Relaxed structures from a DFT study of Si on Al's site at the intrinsic stacking fault on (111) in AlSb (F-43m)

They can include metastable forms, forms that only their symmetry keeps from distorting, and reference structures, such as a clean host or a free molecule. Many lattices were held, and may come from another functional. Learned potentials proposed many of the starting structures, and made any amorphous part.

A periodic cell with the fault and a point defect at one site (95 Al, 96 Sb and 1 Si atoms, charge +1), relaxed in r2SCAN:
192
Lattice="13.1117 -7.5701 0 0 15.1401 0 0 0 28.5801" pbc="T T T"
Al 10.952 -3.772 0.005
Al 4.369 -0.029 0.004
Al 2.159 3.799 0.005
Al 10.902 3.801 0.004
Al 8.743 7.542 0.005
Al 2.21 11.372 0.004
Sb -0.001 0 2.612
Sb 6.555 -3.784 2.664
Sb 10.917 -3.777 2.669
Sb 4.38 0.005 2.668
Sb 8.741 0 2.66
Sb 2.194 3.793 2.669
Sb 6.555 3.786 2.663
Sb 10.924 3.774 2.669
Sb -0.001 7.571 2.663
Sb 4.37 7.571 2.66
Sb 8.73 7.575 2.669
Sb 2.186 11.345 2.668
Al 2.206 -1.273 3.534
Al 0 2.549 3.534
Al 10.904 6.297 3.534
Al 8.735 -5.043 3.566
Al 6.564 -1.265 3.563
Al 10.925 -1.252 3.563
Al 4.376 2.527 3.566
Al 8.733 2.518 3.563
Al 2.186 6.319 3.563
Al 6.547 6.305 3.563
Al -0.001 10.088 3.566
Al 4.378 10.089 3.563
Sb 8.738 -5.045 6.235
Sb 2.172 -1.253 6.21
Sb 6.555 -1.259 6.232
Sb 10.924 -1.262 6.233
Sb -0.001 2.509 6.21
Sb 4.372 2.525 6.235
Sb 8.742 2.523 6.232
Sb 2.186 6.308 6.232
Sb 6.556 6.311 6.233
Sb 10.938 6.316 6.211
Sb -0.001 10.092 6.235
Sb 4.368 10.094 6.232
Al 10.924 -6.307 7.12
Al 4.363 -2.519 7.111
Al 8.739 -2.521 7.127
Al 2.187 1.264 7.12
Al 6.557 1.263 7.127
Al 10.926 1.261 7.127
Al 0 5.04 7.111
Al 4.372 5.048 7.127
Al 8.747 5.051 7.111
Al 2.185 8.831 7.127
Al 6.553 8.833 7.127
Al -0.001 12.616 7.12
Sb 10.927 -6.308 9.793
Sb 4.365 -2.52 9.786
Sb 8.74 -2.523 9.798
Sb 2.183 1.262 9.792
Sb 6.556 1.263 9.798
Sb 10.926 1.262 9.798
Sb 0 5.041 9.786
Sb 4.371 5.048 9.798
Sb 8.746 5.05 9.786
Sb 2.185 8.832 9.798
Sb 6.555 8.833 9.798
Sb -0.001 12.619 9.792
Al 6.551 -3.782 10.689
Al 10.927 -3.785 10.692
Al 0 0.001 10.693
Al 4.369 0.001 10.692
Al 8.741 0.001 10.695
Al 2.185 3.785 10.692
Al 6.56 3.788 10.689
Al 10.927 3.786 10.692
Al 0 7.566 10.689
Al 4.37 7.571 10.695
Al 8.742 7.571 10.692
Al 2.184 11.357 10.692
Sb 6.554 -3.784 13.376
Sb 10.927 -3.785 13.378
Sb 0 0 13.379
Sb 4.37 -0.001 13.378
Sb 8.741 0 13.38
Sb 2.184 3.786 13.378
Sb 6.558 3.786 13.376
Sb 10.926 3.786 13.378
Sb 0 7.568 13.376
Sb 4.37 7.571 13.38
Sb 8.741 7.569 13.378
Sb 2.186 11.356 13.378
Al 10.926 -6.308 14.276
Al 4.37 -2.523 14.28
Al 8.74 -2.524 14.275
Al 2.185 1.262 14.276
Al 6.555 1.263 14.275
Al 10.927 1.262 14.275
Al 0 5.047 14.28
Al 4.371 5.046 14.275
Al 8.741 5.047 14.28
Al 2.184 8.832 14.275
Al 6.556 8.833 14.275
Al -0.001 12.617 14.276
Sb 10.926 -6.308 16.964
Sb 4.373 -2.524 16.969
Sb 8.741 -2.523 16.963
Sb 2.187 1.263 16.964
Sb 6.556 1.263 16.963
Sb 10.928 1.262 16.963
Sb 0.001 5.05 16.97
Sb 4.372 5.047 16.963
Sb 8.739 5.046 16.97
Sb 2.185 8.832 16.963
Sb 6.557 8.833 16.963
Sb 0.001 12.616 16.964
Al 6.56 -3.787 17.86
Al 10.926 -3.784 17.855
Al 0.001 0.001 17.851
Al 4.372 0.001 17.855
Al 8.742 0.001 17.853
Al 2.187 3.786 17.855
Al 6.553 3.783 17.861
Al 10.927 3.784 17.855
Al 0.001 7.575 17.861
Al 4.371 7.571 17.853
Al 8.741 7.571 17.855
Al 2.186 11.355 17.855
Sb 6.564 -3.789 20.541
Sb 10.926 -3.782 20.534
Sb 0 0 20.529
Sb 4.375 0 20.534
Sb 8.742 0 20.531
Sb 2.187 3.788 20.534
Sb 6.549 3.781 20.541
Sb 10.925 3.783 20.534
Sb 0 7.579 20.541
Sb 4.371 7.57 20.531
Sb 8.738 7.57 20.534
Sb 2.188 11.353 20.534
Al 8.751 -5.051 21.433
Al 2.187 -1.262 21.407
Al 6.56 -1.264 21.42
Al 10.928 -1.257 21.42
Al 0.001 2.525 21.407
Al 4.362 2.518 21.433
Al 8.738 2.522 21.42
Al 2.186 6.313 21.42
Al 6.553 6.306 21.42
Al 10.926 6.308 21.407
Al 0.001 10.104 21.433
Al 4.375 10.092 21.42
Sb 8.753 -5.053 24.123
Sb 2.196 -1.267 24.09
Sb 6.563 -1.265 24.1
Sb 10.927 -1.254 24.1
Sb 0.001 2.536 24.09
Sb 4.36 2.517 24.123
Sb 8.735 2.52 24.1
Sb 2.186 6.316 24.1
Sb 6.55 6.305 24.1
Sb 10.916 6.303 24.09
Sb 0 10.107 24.123
Sb 4.377 10.09 24.1
Al 10.953 -6.323 24.974
Al 4.381 -2.529 24.985
Al 8.749 -2.523 24.993
Al 2.16 1.247 24.974
Al 6.553 1.255 24.993
Al 10.923 1.268 24.993
Al 4.364 5.047 24.993
Al 8.732 5.041 24.985
Al 0.001 5.058 24.985
Al 2.19 8.838 24.993
Al 6.56 8.826 24.993
Al 0.001 12.647 24.975
Sb 10.965 -6.33 27.685
Sb 4.386 -2.532 27.663
Sb 8.755 -2.535 27.671
Sb 2.147 1.241 27.685
Sb 6.538 1.256 27.67
Sb 10.93 1.28 27.67
Sb 4.356 5.035 27.67
Sb 8.726 5.039 27.663
Sb 0 5.064 27.663
Sb 6.574 8.826 27.671
Sb 2.181 8.851 27.67
Sb 0 12.661 27.685
Al 6.569 -3.792 28.572
Si 0.001 0.001 28.564
Al 8.741 0 28.569
Al 6.543 3.778 28.572
Al 0 7.586 28.572
Al 4.37 7.571 28.569
